Relaxed point defects in Co3C (Pnma)

Each is one defect in a periodic cell, named by the atoms that it adds and removes. Nearby atoms may have rearranged, and its site needn't be the most stable one. Unless it was free, the lattice is the bulk crystal's, which may come from another functional.

Sn in place of one Co atom (C24Co71Sn, net moment 89.6 μB), relaxed in r2SCAN:
96
Lattice="4.8984 -6.645 -4.4318 -4.8984 -6.645 -4.4318 0 -6.645 -17.7271" pbc="T T T"
C -0.707 -17.74 -24.327
Co 0.889 -16.955 -23.65
Co -0.195 -14.883 -22.851
C -1.862 -15.021 -21.896
C 3.028 -14.968 -21.945
Co -3.344 -13.84 -21.472
Co 1.536 -13.712 -21.443
Co 1.596 -16.067 -21.35
Co -0.912 -13.748 -20.672
Co -2.241 -11.611 -20.687
Co -0.882 -16.157 -20.649
Co 2.612 -11.673 -20.648
C 0.586 -14.901 -20.174
C -0.61 -11.625 -19.684
Sn -3.964 -12.849 -19.18
Co 0.902 -12.836 -19.208
Co 0.881 -10.424 -19.241
Co -1.553 -10.409 -18.504
Co -0.184 -14.984 -18.425
Co -1.46 -12.853 -18.423
Co 3.296 -12.832 -18.432
Co 3.343 -10.4 -18.423
Co -0.183 -8.311 -18.449
C 1.853 -11.569 -17.99
C -3.103 -11.077 -17.738
Co 1.553 -13.777 -16.987
Co 0.185 -11.678 -17.031
Co 1.553 -9.58 -17.01
Co -0.903 -7.208 -16.281
Co -0.875 -13.779 -16.241
Co -2.264 -11.699 -16.21
Co 2.656 -11.671 -16.242
Co -0.913 -9.583 -16.24
C 0.581 -8.504 -15.79
C 0.593 -14.985 -15.745
C -0.585 -11.688 -15.272
Co 0.897 -12.855 -14.781
Co 0.891 -10.468 -14.782
Co 2.285 -8.399 -14.795
Co -2.639 -8.315 -14.793
Co -4.003 -10.453 -14.726
Co -0.166 -14.964 -13.988
Co -1.556 -12.874 -14.031
Co -1.565 -10.482 -14.036
Co 3.345 -10.465 -14.016
Co -0.21 -8.397 -14.023
C -3.034 -11.682 -13.526
C 1.855 -11.669 -13.526
C -1.854 -8.312 -13.053
C 3.041 -8.331 -13.037
Co 0.165 -11.647 -12.605
Co 1.552 -9.566 -12.586
Co -3.331 -9.519 -12.564
Co 1.597 -7.2 -12.478
Co 0.189 -5.011 -12.543
Co -2.273 -11.632 -11.773
Co 2.621 -11.627 -11.771
Co -0.897 -9.53 -11.833
Co 4.013 -9.53 -11.812
Co -0.887 -7.13 -11.819
C 0.59 -8.38 -11.32
C -0.586 -11.641 -10.846
C -0.582 -4.995 -10.812
Co -2.619 -8.321 -10.388
Co 2.275 -8.336 -10.373
Co 0.893 -6.197 -10.353
Co 0.891 -12.832 -10.333
Co 0.879 -10.43 -10.341
Co -1.565 -10.433 -9.634
Co -0.178 -8.302 -9.574
Co -1.562 -6.209 -9.615
C -1.864 -8.252 -8.637
C 3.042 -8.261 -8.624
Co 0.189 -11.639 -8.162
Co 1.575 -9.481 -8.161
Co 0.178 -4.986 -8.168
Co -3.34 -9.495 -8.135
Co -3.34 -7.092 -8.124
Co 1.55 -7.088 -8.12
Co -0.858 -9.427 -7.449
Co -0.9 -7.059 -7.365
Co 4.013 -7.093 -7.374
C 0.586 -8.277 -6.892
C -0.588 -4.982 -6.415
Co 2.278 -8.249 -5.969
Co -2.636 -8.284 -5.938
Co 0.892 -6.164 -5.915
Co 0.9 -3.777 -5.914
Co -1.567 -6.168 -5.15
Co 3.349 -6.178 -5.154
Co -1.547 -3.783 -5.166
C -3.041 -4.97 -4.694
C 1.866 -4.982 -4.675
Co 0.19 -4.973 -3.71
Co -0.896 -2.842 -2.968
C 0.59 -1.649 -2.478

Sn in place of one C atom (C23Co72Sn, net moment 93 μB), relaxed in r2SCAN:
96
Lattice="4.8984 -6.645 -4.4318 -4.8984 -6.645 -4.4318 0 -6.645 -17.7271" pbc="T T T"
C -0.647 -18.259 -24.118
Co 0.643 -16.884 -23.854
Co -0.198 -14.893 -22.867
C -1.865 -14.992 -21.917
Co -3.318 -13.73 -21.481
Co 1.546 -13.733 -21.498
Co 1.56 -16.102 -21.369
Co 3.872 -13.803 -20.802
Co -0.867 -13.742 -20.745
Co 2.633 -11.618 -20.692
Co -0.925 -16.126 -20.632
Co -2.245 -11.614 -20.586
C 0.586 -14.924 -20.199
C -0.523 -11.629 -19.724
Co 1.002 -12.847 -19.299
Co 0.995 -10.407 -19.272
Co -1.156 -13.023 -18.492
Co 3.297 -12.84 -18.489
Co 3.293 -10.39 -18.474
Co -1.18 -10.227 -18.489
Co -0.115 -8.176 -18.452
Co -0.134 -15.083 -18.428
Sn -2.973 -11.643 -18.053
C 1.857 -11.628 -17.951
C -1.82 -8.468 -17.54
Co 1.533 -13.75 -17.01
Co 0.159 -11.635 -16.971
Co 1.527 -9.493 -16.968
Co -0.901 -13.769 -16.19
Co 2.532 -11.635 -16.159
Co -0.884 -9.531 -16.147
Co -2.211 -11.659 -15.856
C 0.583 -14.955 -15.761
C 0.572 -8.238 -15.754
C -0.517 -11.632 -15.159
Co 0.631 -6.371 -15.003
Co -4.014 -10.475 -14.763
Co -2.633 -8.341 -14.801
Co 2.273 -8.304 -14.798
Co 0.896 -12.85 -14.745
Co 0.916 -10.432 -14.726
Co -0.174 -14.964 -14.002
Co 3.328 -10.446 -14.012
Co -0.202 -8.349 -13.98
Co -1.534 -12.883 -13.933
Co -1.539 -10.424 -13.935
C -3.032 -11.664 -13.546
C 1.866 -11.662 -13.501
C 3.065 -8.286 -13.055
C -1.873 -8.317 -13.032
Co 0.181 -11.632 -12.582
Co 1.566 -9.531 -12.553
Co -3.342 -9.516 -12.545
Co 1.566 -7.18 -12.52
Co -0.13 -4.969 -12.486
Co -2.273 -11.637 -11.784
Co 2.632 -11.618 -11.762
Co -0.884 -9.513 -11.786
Co 4.002 -9.52 -11.814
Co -0.933 -7.124 -11.806
C 0.58 -8.302 -11.313
C -0.58 -11.594 -10.848
C -0.626 -5.035 -10.722
Co -2.636 -8.318 -10.409
Co 2.27 -8.311 -10.373
Co 0.917 -12.765 -10.345
Co 0.899 -10.401 -10.349
Co 0.87 -6.228 -10.307
Co -1.571 -10.426 -9.631
Co -0.184 -8.316 -9.566
Co -1.583 -6.227 -9.566
C -1.881 -8.168 -8.668
C 3.049 -8.263 -8.613
Co 0.162 -11.624 -8.168
Co -3.349 -9.489 -8.191
Co 1.571 -9.512 -8.199
Co 0.185 -4.99 -8.172
Co -3.357 -7.085 -8.089
Co 1.546 -7.123 -8.095
Co -1.015 -9.45 -7.501
Co -0.877 -7.077 -7.343
Co 4.024 -7.106 -7.333
C 0.572 -8.375 -6.903
C -0.582 -4.972 -6.424
Co -2.623 -8.262 -5.951
Co 2.281 -8.29 -5.957
Co 0.898 -6.169 -5.925
Co 0.886 -3.773 -5.932
Co 3.333 -6.157 -5.206
Co -1.549 -6.149 -5.166
Co -1.548 -3.779 -5.18
C 1.856 -4.962 -4.707
C -3.026 -4.946 -4.631
Co 0.187 -4.97 -3.762
Co -0.866 -2.85 -3.021
C 0.601 -1.689 -2.484
